Relaxed structures from a DFT study of an adlayer of BH on Rh(211)

They can include metastable forms and reference structures, such as a clean host or a free molecule. Learned potentials proposed many of the starting structures, and made any amorphous part.

A slab (B22H22Rh72), relaxed in rev-vdW-DF2 with the first 36 atoms held:
116
Lattice="10.4379 0 0 -2.0876 10.227 0 0 0 25" pbc="T T F"
Rh 9.394 0.852 6
Rh 7.307 2.557 6
Rh 5.219 4.261 6
Rh 3.131 5.966 6
Rh 1.044 7.67 6
Rh -1.044 9.375 6
Rh 3.479 0 6.778
Rh 1.392 1.704 6.778
Rh -0.696 3.409 6.778
Rh 7.654 5.114 6.778
Rh 5.567 6.818 6.778
Rh 3.479 8.523 6.778
Rh 5.915 0.852 7.556
Rh 3.827 2.557 7.556
Rh 1.74 4.261 7.556
Rh -0.348 5.966 7.556
Rh 8.002 7.67 7.556
Rh 5.915 9.375 7.556
Rh 0 0 8.334
Rh 8.35 1.704 8.334
Rh 6.263 3.409 8.334
Rh 4.175 5.114 8.334
Rh 2.088 6.818 8.334
Rh 0 8.523 8.334
Rh 2.436 0.852 9.112
Rh 0.348 2.557 9.112
Rh 8.698 4.261 9.112
Rh 6.611 5.966 9.112
Rh 4.523 7.67 9.112
Rh 2.436 9.375 9.112
Rh 6.959 0 9.89
Rh 4.871 1.704 9.89
Rh 2.783 3.409 9.89
Rh 0.696 5.114 9.89
Rh -1.392 6.818 9.89
Rh 6.959 8.523 9.89
Rh 9.387 0.844 10.627
Rh 7.299 2.547 10.62
Rh 5.212 4.253 10.627
Rh 3.125 5.957 10.627
Rh 1.036 7.661 10.619
Rh -1.051 9.366 10.627
Rh 3.464 0.01 11.433
Rh -0.683 3.396 11.433
Rh 7.64 5.123 11.433
Rh 3.492 8.51 11.433
Rh 1.381 1.692 11.48
Rh 5.556 6.805 11.48
Rh 5.912 0.849 12.196
Rh 3.815 2.554 12.193
Rh 1.74 4.249 12.193
Rh -0.35 5.963 12.196
Rh 7.991 7.668 12.192
Rh 5.915 9.362 12.193
Rh 0.009 0.01 13.039
Rh 8.365 1.723 13.004
Rh 6.278 3.427 13.004
Rh 4.183 5.124 13.039
Rh 2.102 6.837 13.004
Rh 0.016 8.541 13.004
Rh 8.703 4.267 13.777
Rh 2.44 9.38 13.777
Rh 2.455 0.846 14.014
Rh 0.338 2.575 14.012
Rh 6.63 5.96 14.012
Rh 4.513 7.687 14.014
B 9.213 0.665 14.593
B 7.113 2.32 14.595
B 5.072 4.046 14.593
B 2.951 5.782 14.594
B 0.851 7.434 14.595
B -1.189 9.161 14.594
Rh 7.017 0.107 14.747
Rh 4.964 1.783 14.747
Rh 0.755 5.221 14.747
Rh -1.298 6.897 14.747
Rh 2.86 3.502 14.847
Rh 7.035 8.616 14.846
B 3.805 0.038 15.482
B -0.723 3.735 15.481
B 7.977 5.151 15.481
B 3.451 8.848 15.482
B 1.469 1.801 15.601
B 5.645 6.913 15.601
H 9.507 1.082 15.796
H 7.429 2.706 15.821
H 5.422 4.418 15.796
H 3.243 6.198 15.798
H 1.165 7.819 15.821
H -0.84 9.532 15.797
B 3.301 1.734 16.047
B 1.039 3.58 16.045
B 7.476 6.848 16.046
B 5.214 8.693 16.046
B 8.681 0.052 16.13
B 6.591 1.681 16.119
B 4.578 3.404 16.13
B 2.419 5.166 16.13
B 0.328 6.794 16.119
B -1.685 8.517 16.13
H 9.287 3.315 16.526
H 7.651 4.649 16.526
H 3.025 8.431 16.529
H 1.394 9.765 16.529
H 1.01 1.237 16.564
H 5.186 6.348 16.563
H 3.162 1.63 17.233
H 0.964 3.425 17.232
H 7.338 6.743 17.233
H 5.14 8.537 17.232
H 8.78 0.19 17.313
H 6.614 1.708 17.311
H 4.693 3.528 17.313
H 2.518 5.303 17.313
H 0.35 6.82 17.311
H -1.571 8.641 17.313

A slab (B22H22Rh72), relaxed in rev-vdW-DF2 with the first 36 atoms held:
116
Lattice="10.4379 0 0 -2.0876 10.227 0 0 0 25" pbc="T T F"
Rh 9.394 0.852 6
Rh 7.307 2.557 6
Rh 5.219 4.261 6
Rh 3.131 5.966 6
Rh 1.044 7.67 6
Rh -1.044 9.375 6
Rh 3.479 0 6.778
Rh 1.392 1.704 6.778
Rh -0.696 3.409 6.778
Rh 7.654 5.114 6.778
Rh 5.567 6.818 6.778
Rh 3.479 8.523 6.778
Rh 5.915 0.852 7.556
Rh 3.827 2.557 7.556
Rh 1.74 4.261 7.556
Rh -0.348 5.966 7.556
Rh 8.002 7.67 7.556
Rh 5.915 9.375 7.556
Rh 0 0 8.334
Rh 8.35 1.704 8.334
Rh 6.263 3.409 8.334
Rh 4.175 5.114 8.334
Rh 2.088 6.818 8.334
Rh 0 8.523 8.334
Rh 2.436 0.852 9.112
Rh 0.348 2.557 9.112
Rh 8.698 4.261 9.112
Rh 6.611 5.966 9.112
Rh 4.523 7.67 9.112
Rh 2.436 9.375 9.112
Rh 6.959 0 9.89
Rh 4.871 1.704 9.89
Rh 2.783 3.409 9.89
Rh 0.696 5.114 9.89
Rh -1.392 6.818 9.89
Rh 6.959 8.523 9.89
Rh 9.383 0.837 10.633
Rh 7.303 2.543 10.631
Rh 5.214 4.257 10.624
Rh 3.122 5.95 10.622
Rh 1.042 7.662 10.619
Rh -1.059 9.367 10.631
Rh 3.467 0.004 11.442
Rh 9.728 3.411 11.447
Rh 7.659 5.105 11.45
Rh 5.565 6.818 11.411
Rh 3.48 8.52 11.412
Rh 1.393 1.689 11.451
Rh 5.902 0.85 12.204
Rh 3.827 2.552 12.187
Rh 1.732 4.25 12.208
Rh -0.354 5.963 12.187
Rh 7.994 7.662 12.211
Rh 5.913 9.368 12.233
Rh 0.005 0.023 13.049
Rh 8.385 1.723 13.037
Rh 6.28 3.446 13.011
Rh 4.186 5.148 13.021
Rh 2.122 6.825 13.01
Rh 0.022 8.544 12.993
Rh 0.357 2.574 13.838
Rh 2.45 9.358 13.848
Rh 6.601 6.025 13.859
Rh 4.56 7.712 13.851
Rh 2.415 0.8 14.085
Rh 8.65 4.242 14.082
B 0.866 7.411 14.549
B 9.13 0.531 14.615
B 7.174 2.405 14.578
B 4.994 4.024 14.564
B 2.925 5.706 14.618
B -1.093 9.28 14.591
Rh -1.316 6.892 14.734
Rh 6.961 0.079 14.75
Rh 4.921 1.794 14.751
Rh 2.817 3.487 14.771
Rh 0.77 5.168 14.762
Rh 7.058 8.623 14.93
B 3.656 8.689 15.435
B 3.812 0.054 15.54
B 1.378 1.966 15.529
B -0.428 3.468 15.527
B 7.637 5.456 15.536
B 5.69 7.063 15.459
H 1.2 7.826 15.746
H 5.333 4.443 15.759
H 3.249 6.104 15.835
H 9.386 1.078 15.95
H 7.408 2.724 15.852
H -0.784 9.49 15.882
B 6.528 1.704 16.029
B 3.19 1.773 16.019
B -0.988 5.197 16.007
B -1.603 8.433 16.031
B 4.517 3.412 16.114
B 2.399 5.069 16.138
B 0.356 6.82 16.099
B 8.713 0.058 16.362
H 3.384 8.268 16.526
H 0.919 1.604 16.581
H 9.753 2.957 16.586
H 7.125 5.207 16.598
H 5.342 6.708 16.555
H 1.586 9.725 16.601
B 7.153 0.298 16.912
B 7.42 8.769 17.042
H 3.089 1.624 17.205
H 9.324 5.082 17.195
H 6.791 1.625 17.276
H 4.626 3.563 17.296
H 2.423 5.104 17.331
H 0.493 6.951 17.281
H -1.659 8.531 17.314
H 7.501 10.019 17.415
H 4.464 9.965 17.781
H 6.939 8.122 17.921

A slab (B22H22Rh72), relaxed in rev-vdW-DF2 with the first 36 atoms held:
116
Lattice="10.4379 0 0 -2.0876 10.227 0 0 0 25" pbc="T T F"
Rh 9.394 0.852 6
Rh 7.307 2.557 6
Rh 5.219 4.261 6
Rh 3.131 5.966 6
Rh 1.044 7.67 6
Rh -1.044 9.375 6
Rh 3.479 0 6.778
Rh 1.392 1.704 6.778
Rh -0.696 3.409 6.778
Rh 7.654 5.114 6.778
Rh 5.567 6.818 6.778
Rh 3.479 8.523 6.778
Rh 5.915 0.852 7.556
Rh 3.827 2.557 7.556
Rh 1.74 4.261 7.556
Rh -0.348 5.966 7.556
Rh 8.002 7.67 7.556
Rh 5.915 9.375 7.556
Rh 0 0 8.334
Rh 8.35 1.704 8.334
Rh 6.263 3.409 8.334
Rh 4.175 5.114 8.334
Rh 2.088 6.818 8.334
Rh 0 8.523 8.334
Rh 2.436 0.852 9.112
Rh 0.348 2.557 9.112
Rh 8.698 4.261 9.112
Rh 6.611 5.966 9.112
Rh 4.523 7.67 9.112
Rh 2.436 9.375 9.112
Rh 6.959 0 9.89
Rh 4.871 1.704 9.89
Rh 2.783 3.409 9.89
Rh 0.696 5.114 9.89
Rh -1.392 6.818 9.89
Rh 6.959 8.523 9.89
Rh 9.385 0.846 10.622
Rh 7.296 2.544 10.62
Rh 5.216 4.252 10.623
Rh 3.125 5.958 10.634
Rh 1.042 7.659 10.627
Rh -1.05 9.367 10.62
Rh 3.469 0.014 11.437
Rh -0.684 3.403 11.421
Rh 7.646 5.116 11.442
Rh 1.384 1.693 11.465
Rh 5.574 6.82 11.466
Rh 3.477 8.497 11.464
Rh 5.906 0.842 12.208
Rh 3.823 2.562 12.187
Rh 1.745 4.257 12.187
Rh -0.35 5.968 12.197
Rh 7.99 7.664 12.196
Rh 5.911 9.361 12.191
Rh 8.347 1.724 13.007
Rh 6.288 3.428 13.008
Rh 4.229 5.163 12.997
Rh 0.014 8.543 12.995
Rh -2.086 10.224 13.011
Rh 2.073 6.8 13.068
Rh 8.713 4.29 13.793
Rh 2.406 9.381 13.844
Rh 0.354 2.519 13.857
Rh 2.413 0.859 13.958
Rh 6.641 5.954 14.055
Rh 4.503 7.68 14.053
B 9.207 0.649 14.571
B 7.064 2.302 14.602
B 5.154 4.108 14.606
B 3.103 5.885 14.635
B 0.889 7.516 14.633
B -1.181 9.207 14.59
Rh 2.933 3.587 14.716
Rh 6.993 0.119 14.752
Rh 4.897 1.793 14.751
Rh -1.241 6.924 14.77
Rh 7.044 8.614 14.848
Rh 0.834 5.242 14.995
B -0.584 3.669 15.311
B 3.682 0.133 15.502
B 8.023 5.183 15.499
B 3.463 8.856 15.515
B 1.173 3.142 15.632
B 5.677 6.933 15.638
H 9.536 1.07 15.762
H 7.367 2.712 15.823
H 5.451 4.411 15.843
H 1.195 7.947 15.836
H -0.854 9.621 15.782
B 2.975 1.809 15.86
H 3.409 6.219 15.871
B 8.677 0.059 16.117
B 6.53 1.673 16.127
B 4.566 3.401 16.106
B 2.613 5.18 16.14
B 7.519 6.868 16.056
B -1.671 8.56 16.126
B 5.234 8.711 16.054
B 0.371 6.934 16.174
H 9.455 3.357 16.599
H 7.806 4.639 16.557
H 5.252 6.379 16.622
H 3.014 8.494 16.572
H 1.37 9.841 16.563
B 0.17 3.954 16.83
H 2.674 1.665 17.017
H 0.986 2.927 16.974
H 7.387 6.764 17.245
H 5.156 8.564 17.243
H 8.79 0.221 17.297
H 6.568 1.701 17.32
H 4.615 3.475 17.299
H 2.702 5.176 17.331
H -1.564 8.715 17.307
H 0.394 7.045 17.362
H 0.1 4.511 17.881

A slab (B24H24Rh72), relaxed in rev-vdW-DF2 with the first 36 atoms held:
120
Lattice="10.4379 0 0 -2.0876 10.227 0 0 0 25" pbc="T T F"
Rh 9.394 0.852 6
Rh 7.307 2.557 6
Rh 5.219 4.261 6
Rh 3.131 5.966 6
Rh 1.044 7.67 6
Rh -1.044 9.375 6
Rh 3.479 0 6.778
Rh 1.392 1.704 6.778
Rh -0.696 3.409 6.778
Rh 7.654 5.114 6.778
Rh 5.567 6.818 6.778
Rh 3.479 8.523 6.778
Rh 5.915 0.852 7.556
Rh 3.827 2.557 7.556
Rh 1.74 4.261 7.556
Rh -0.348 5.966 7.556
Rh 8.002 7.67 7.556
Rh 5.915 9.375 7.556
Rh 0 0 8.334
Rh 8.35 1.704 8.334
Rh 6.263 3.409 8.334
Rh 4.175 5.114 8.334
Rh 2.088 6.818 8.334
Rh 0 8.523 8.334
Rh 2.436 0.852 9.112
Rh 0.348 2.557 9.112
Rh 8.698 4.261 9.112
Rh 6.611 5.966 9.112
Rh 4.523 7.67 9.112
Rh 2.436 9.375 9.112
Rh 6.959 0 9.89
Rh 4.871 1.704 9.89
Rh 2.783 3.409 9.89
Rh 0.696 5.114 9.89
Rh -1.392 6.818 9.89
Rh 6.959 8.523 9.89
Rh 9.395 0.843 10.618
Rh 7.301 2.547 10.612
Rh 5.209 4.251 10.621
Rh 3.124 5.956 10.635
Rh 1.039 7.655 10.619
Rh -1.05 9.371 10.615
Rh 3.482 0.006 11.442
Rh -0.676 3.39 11.439
Rh 7.645 5.113 11.441
Rh 1.374 1.712 11.466
Rh 5.57 6.825 11.46
Rh 3.464 8.516 11.476
Rh 5.91 0.847 12.197
Rh 3.815 2.567 12.207
Rh 1.748 4.262 12.221
Rh -0.347 5.956 12.191
Rh 7.993 7.665 12.184
Rh 5.912 9.359 12.182
Rh -0.002 0.009 13.029
Rh 8.366 1.701 12.985
Rh 6.264 3.402 12.99
Rh 4.221 5.156 12.968
Rh 0.029 8.536 12.981
Rh 2.09 6.809 13.058
Rh 2.44 0.832 13.759
Rh 8.716 4.225 13.776
Rh 2.415 9.42 13.882
Rh 6.636 5.929 14.017
Rh 4.503 7.673 14.013
Rh 0.441 2.542 14.051
B -1.27 9.028 14.516
B 9.16 0.617 14.571
B 7.128 2.326 14.555
B 5.217 4.185 14.61
B 0.852 7.487 14.595
B 3.122 5.943 14.651
Rh -1.267 6.821 14.711
Rh 6.979 0.123 14.75
Rh 4.905 1.85 14.827
Rh 7.003 8.597 14.83
Rh 3.048 3.768 14.918
Rh 0.852 5.278 15.022
B -0.586 3.77 15.36
B 7.977 5.127 15.462
B 5.677 6.922 15.597
B 3.433 8.775 15.564
B 3.163 0.928 15.699
H -0.856 9.398 15.698
H 9.463 1.068 15.756
B 1.5 1.41 15.784
H 7.472 2.743 15.758
H 5.681 4.452 15.797
H 1.094 8.025 15.768
H 3.337 6.423 15.863
B 1.293 3.121 15.965
B 7.51 6.837 16.019
B 5.207 8.677 16.05
B 8.648 0.042 16.117
B 4.627 0.098 16.057
B 6.627 1.752 16.099
B -1.7 8.438 16.089
B 4.751 3.542 16.151
B 2.623 5.369 16.209
B 0.33 6.979 16.153
H 0.809 0.719 16.483
H 7.725 4.604 16.519
H 3.044 8.135 16.517
H 1.249 10.109 16.45
B 2.704 2.34 16.593
H 9.456 3.538 16.627
H 5.225 6.388 16.58
B 0.126 4.243 16.85
H 5.078 0.039 17.172
H 7.37 6.712 17.206
H 5.137 8.559 17.245
H 8.772 0.182 17.298
H 6.738 1.787 17.287
H 0.884 3.294 17.261
H 4.905 3.653 17.329
H 0.353 7.146 17.333
H -1.589 8.633 17.263
H 2.708 5.428 17.4
H 2.975 2.427 17.756
H -0.103 4.857 17.847

A slab (B24H24Rh72), relaxed in rev-vdW-DF2 with the first 36 atoms held:
120
Lattice="10.4379 0 0 -2.0876 10.227 0 0 0 25" pbc="T T F"
Rh 9.394 0.852 6
Rh 7.307 2.557 6
Rh 5.219 4.261 6
Rh 3.131 5.966 6
Rh 1.044 7.67 6
Rh -1.044 9.375 6
Rh 3.479 0 6.778
Rh 1.392 1.704 6.778
Rh -0.696 3.409 6.778
Rh 7.654 5.114 6.778
Rh 5.567 6.818 6.778
Rh 3.479 8.523 6.778
Rh 5.915 0.852 7.556
Rh 3.827 2.557 7.556
Rh 1.74 4.261 7.556
Rh -0.348 5.966 7.556
Rh 8.002 7.67 7.556
Rh 5.915 9.375 7.556
Rh 0 0 8.334
Rh 8.35 1.704 8.334
Rh 6.263 3.409 8.334
Rh 4.175 5.114 8.334
Rh 2.088 6.818 8.334
Rh 0 8.523 8.334
Rh 2.436 0.852 9.112
Rh 0.348 2.557 9.112
Rh 8.698 4.261 9.112
Rh 6.611 5.966 9.112
Rh 4.523 7.67 9.112
Rh 2.436 9.375 9.112
Rh 6.959 0 9.89
Rh 4.871 1.704 9.89
Rh 2.783 3.409 9.89
Rh 0.696 5.114 9.89
Rh -1.392 6.818 9.89
Rh 6.959 8.523 9.89
Rh 9.396 0.844 10.614
Rh 7.301 2.554 10.616
Rh 5.209 4.25 10.636
Rh 3.13 5.95 10.639
Rh 1.039 7.655 10.617
Rh -1.051 9.368 10.611
Rh 3.459 0.033 11.404
Rh -0.668 3.404 11.438
Rh 1.377 1.705 11.474
Rh 7.635 5.106 11.463
Rh 5.566 6.831 11.479
Rh 3.473 8.519 11.45
Rh 5.913 0.853 12.183
Rh 3.805 2.563 12.228
Rh 1.745 4.256 12.224
Rh -0.351 5.952 12.194
Rh 7.993 7.662 12.188
Rh 5.92 9.369 12.186
Rh 8.398 1.714 12.942
Rh 0.015 0.003 13.021
Rh 6.225 3.361 13.045
Rh 4.227 5.154 12.973
Rh 2.09 6.788 13.043
Rh 0.033 8.534 12.975
Rh 2.437 9.385 13.696
Rh 2.474 0.803 13.799
Rh 8.698 4.191 13.823
Rh 0.472 2.508 14.08
Rh 6.62 5.937 14.058
Rh 4.458 7.689 14.065
B -1.283 9.018 14.513
B 9.261 0.677 14.579
B 7.243 2.44 14.584
B 0.849 7.453 14.571
Rh 7.067 0.26 14.716
B 5.267 4.211 14.666
B 3.129 5.998 14.684
Rh -1.26 6.821 14.71
Rh 6.976 8.614 14.84
Rh 3.13 3.816 14.95
Rh 0.863 5.246 15.009
Rh 4.894 1.743 15.052
B -0.556 3.737 15.371
B 3.492 9.182 15.389
B 8.001 5.158 15.496
B 5.65 6.946 15.631
H 1.133 7.993 15.733
H -0.883 9.408 15.691
B 3.172 0.803 15.756
H 9.572 1.066 15.779
H 7.49 2.86 15.805
H 5.776 4.418 15.843
B 1.565 1.39 15.857
H 3.26 6.512 15.9
B 1.388 3.098 15.956
B 7.498 6.869 16.017
B 5.114 8.723 15.988
B 8.693 0.074 16.104
B 6.716 1.818 16.136
B 0.341 6.953 16.138
B -1.717 8.439 16.087
B 4.807 3.554 16.219
B 2.614 5.4 16.229
H 2.812 9.058 16.493
B 4.601 0.156 16.558
H 0.855 0.744 16.582
B 2.848 2.314 16.567
H 9.527 3.49 16.645
H 7.796 4.647 16.57
H 5.209 6.421 16.622
H 1.223 10.021 16.621
B 0.194 4.216 16.849
H 0.967 3.271 17.246
H 7.358 6.735 17.202
H 4.974 8.621 17.181
H 8.783 0.198 17.29
H 6.902 1.835 17.315
H 0.373 7.134 17.317
H -1.582 8.636 17.258
H 4.949 3.74 17.391
H 2.679 5.455 17.422
H 4.946 0.354 17.689
H 3.089 2.405 17.738
H -0.032 4.827 17.847

A slab (B25H25Rh72), relaxed in rev-vdW-DF2 with the first 36 atoms held:
122
Lattice="10.4379 0 0 -2.0876 10.227 0 0 0 25" pbc="T T F"
Rh 9.394 0.852 6
Rh 7.307 2.557 6
Rh 5.219 4.261 6
Rh 3.131 5.966 6
Rh 1.044 7.67 6
Rh -1.044 9.375 6
Rh 3.479 0 6.778
Rh 1.392 1.704 6.778
Rh -0.696 3.409 6.778
Rh 7.654 5.114 6.778
Rh 5.567 6.818 6.778
Rh 3.479 8.523 6.778
Rh 5.915 0.852 7.556
Rh 3.827 2.557 7.556
Rh 1.74 4.261 7.556
Rh -0.348 5.966 7.556
Rh 8.002 7.67 7.556
Rh 5.915 9.375 7.556
Rh 0 0 8.334
Rh 8.35 1.704 8.334
Rh 6.263 3.409 8.334
Rh 4.175 5.114 8.334
Rh 2.088 6.818 8.334
Rh 0 8.523 8.334
Rh 2.436 0.852 9.112
Rh 0.348 2.557 9.112
Rh 8.698 4.261 9.112
Rh 6.611 5.966 9.112
Rh 4.523 7.67 9.112
Rh 2.436 9.375 9.112
Rh 6.959 0 9.89
Rh 4.871 1.704 9.89
Rh 2.783 3.409 9.89
Rh 0.696 5.114 9.89
Rh -1.392 6.818 9.89
Rh 6.959 8.523 9.89
Rh 9.391 0.836 10.612
Rh 7.301 2.549 10.603
Rh 5.209 4.263 10.614
Rh 3.117 5.957 10.62
Rh 1.045 7.662 10.608
Rh -1.057 9.366 10.62
Rh 3.484 0.033 11.446
Rh 1.396 1.667 11.45
Rh -0.673 3.401 11.426
Rh 7.65 5.124 11.429
Rh 5.56 6.819 11.479
Rh 3.488 8.515 11.466
Rh 5.903 0.857 12.196
Rh 3.827 2.561 12.215
Rh 1.746 4.251 12.216
Rh -0.355 5.979 12.178
Rh 7.975 7.64 12.211
Rh 5.914 9.352 12.211
Rh 6.271 3.442 12.923
Rh 0.042 8.578 12.906
Rh 8.373 1.692 12.967
Rh 4.188 5.139 13.001
Rh 2.109 6.815 13.019
Rh 8.333 10.192 13.072
Rh 0.439 2.543 13.833
Rh 8.705 4.229 13.791
Rh 2.439 9.364 13.813
Rh 4.566 7.664 14.001
Rh 2.442 0.768 14.166
B 7.226 2.45 14.522
Rh 6.515 5.689 14.45
B 0.969 7.614 14.547
B 9.125 0.583 14.553
B 4.991 4.044 14.569
B 2.97 5.793 14.612
B -1 9.393 14.595
Rh -1.202 7.082 14.668
Rh 6.976 0.124 14.778
Rh 5.097 1.945 14.818
Rh 2.829 3.611 14.861
Rh 0.751 5.311 14.927
B -0.427 3.625 15.236
Rh 6.904 8.623 15.203
H 5.768 4.709 15.526
B 8.48 5.317 15.532
B 4.137 0.269 15.659
H 9.494 1.149 15.688
B 1.547 1.965 15.69
H 7.652 2.8 15.712
B 5.525 6.972 15.745
B 3.194 9.104 15.721
H 3.308 6.252 15.788
H 1.242 8.013 15.771
B 7.566 6.744 15.972
B -1.609 8.58 16.025
H -0.972 9.69 15.961
B 6.798 1.822 16.078
B 0.402 7.032 16.081
B 4.951 8.738 16.148
B 8.608 0.271 16.159
B 2.456 5.266 16.166
H 0.551 1.802 16.364
B 4.324 3.301 16.354
H 3.037 8.097 16.389
B 2.699 0.85 16.471
H 9.697 3.266 16.509
B -0.47 4.558 16.653
H 2.595 9.79 16.652
H 8.678 4.908 16.79
H 5.138 6.539 16.807
B 4.215 1.618 16.879
B 2.769 2.572 16.868
H 4.882 4.051 17.113
B 7.591 8.106 17.168
H 2.198 0.073 17.252
H 8.718 0.493 17.326
H 6.861 1.978 17.257
H 2.545 5.379 17.349
H 7.675 6.765 17.305
H 0.404 7.174 17.27
H -1.527 8.428 17.336
H 4.907 8.729 17.349
H -0.072 4.663 17.776
H 4.806 1.322 17.88
H 2.277 3.02 17.869
H 7.082 8.463 18.181

A slab (B25H25Rh72), relaxed in rev-vdW-DF2 with the first 36 atoms held:
122
Lattice="10.4379 0 0 -2.0876 10.227 0 0 0 25" pbc="T T F"
Rh 9.394 0.852 6
Rh 7.307 2.557 6
Rh 5.219 4.261 6
Rh 3.131 5.966 6
Rh 1.044 7.67 6
Rh -1.044 9.375 6
Rh 3.479 0 6.778
Rh 1.392 1.704 6.778
Rh -0.696 3.409 6.778
Rh 7.654 5.114 6.778
Rh 5.567 6.818 6.778
Rh 3.479 8.523 6.778
Rh 5.915 0.852 7.556
Rh 3.827 2.557 7.556
Rh 1.74 4.261 7.556
Rh -0.348 5.966 7.556
Rh 8.002 7.67 7.556
Rh 5.915 9.375 7.556
Rh 0 0 8.334
Rh 8.35 1.704 8.334
Rh 6.263 3.409 8.334
Rh 4.175 5.114 8.334
Rh 2.088 6.818 8.334
Rh 0 8.523 8.334
Rh 2.436 0.852 9.112
Rh 0.348 2.557 9.112
Rh 8.698 4.261 9.112
Rh 6.611 5.966 9.112
Rh 4.523 7.67 9.112
Rh 2.436 9.375 9.112
Rh 6.959 0 9.89
Rh 4.871 1.704 9.89
Rh 2.783 3.409 9.89
Rh 0.696 5.114 9.89
Rh -1.392 6.818 9.89
Rh 6.959 8.523 9.89
Rh 9.394 0.837 10.611
Rh 7.301 2.547 10.594
Rh 5.211 4.262 10.605
Rh 3.112 5.961 10.614
Rh 1.043 7.661 10.612
Rh -1.058 9.363 10.625
Rh -0.672 3.406 11.429
Rh 7.658 5.118 11.432
Rh 3.474 0.024 11.45
Rh 1.395 1.672 11.465
Rh 5.562 6.824 11.477
Rh 3.49 8.525 11.465
Rh 5.905 0.86 12.193
Rh 3.824 2.561 12.211
Rh 1.742 4.255 12.214
Rh -0.346 5.972 12.19
Rh 7.97 7.641 12.221
Rh 5.918 9.364 12.204
Rh 6.265 3.44 12.908
Rh 0.028 8.557 12.944
Rh 8.371 1.71 12.953
Rh 4.184 5.141 12.966
Rh 2.119 6.833 13.015
Rh 8.332 10.207 13.07
Rh 8.683 4.23 13.827
Rh 2.436 9.389 13.8
Rh 0.427 2.567 13.861
Rh 4.542 7.697 14.011
Rh 2.438 0.776 14.148
Rh 6.515 5.79 14.309
B 7.24 2.475 14.527
B 5.022 4.063 14.537
B 0.922 7.562 14.549
B 9.142 0.65 14.551
B 3.067 5.843 14.593
B -1.014 9.361 14.575
Rh -1.236 6.923 14.668
Rh 6.987 0.144 14.754
Rh 5.112 1.953 14.815
Rh 2.888 3.613 14.853
Rh 0.856 5.312 14.938
Rh 6.957 8.679 15.161
B -0.439 3.723 15.27
H 5.77 4.779 15.418
B 4.155 0.269 15.648
B 8.193 5.208 15.581
H 9.48 1.214 15.69
B 1.585 1.967 15.676
H 7.668 2.797 15.726
B 5.578 7.023 15.715
B 3.181 9.08 15.709
H 3.415 6.275 15.775
H 1.144 8.032 15.762
B 7.525 6.802 15.937
H -0.828 9.553 15.926
B -1.552 8.478 15.993
B 8.612 0.299 16.145
B 6.812 1.824 16.075
B 2.596 5.277 16.15
B 0.347 7.018 16.094
B 4.966 8.746 16.093
H 0.574 1.818 16.328
B 4.367 3.296 16.357
H 2.978 8.084 16.378
B 2.712 0.848 16.461
H -0.608 3.385 16.538
H 2.637 9.809 16.642
B 0.177 4.497 16.663
H 8.173 4.734 16.704
H 5.233 6.55 16.775
B 4.234 1.608 16.876
B 2.8 2.572 16.859
H 4.948 4.038 17.105
B 7.609 8.137 17.146
H 2.201 0.075 17.241
H 8.722 0.509 17.314
H 6.871 1.966 17.255
H 2.705 5.402 17.331
H 7.628 6.814 17.29
H 0.393 7.143 17.285
H -1.502 8.403 17.313
H 4.912 8.727 17.295
H 0.232 4.628 17.844
H 4.823 1.307 17.877
H 2.306 3.023 17.86
H 7.11 8.546 18.145
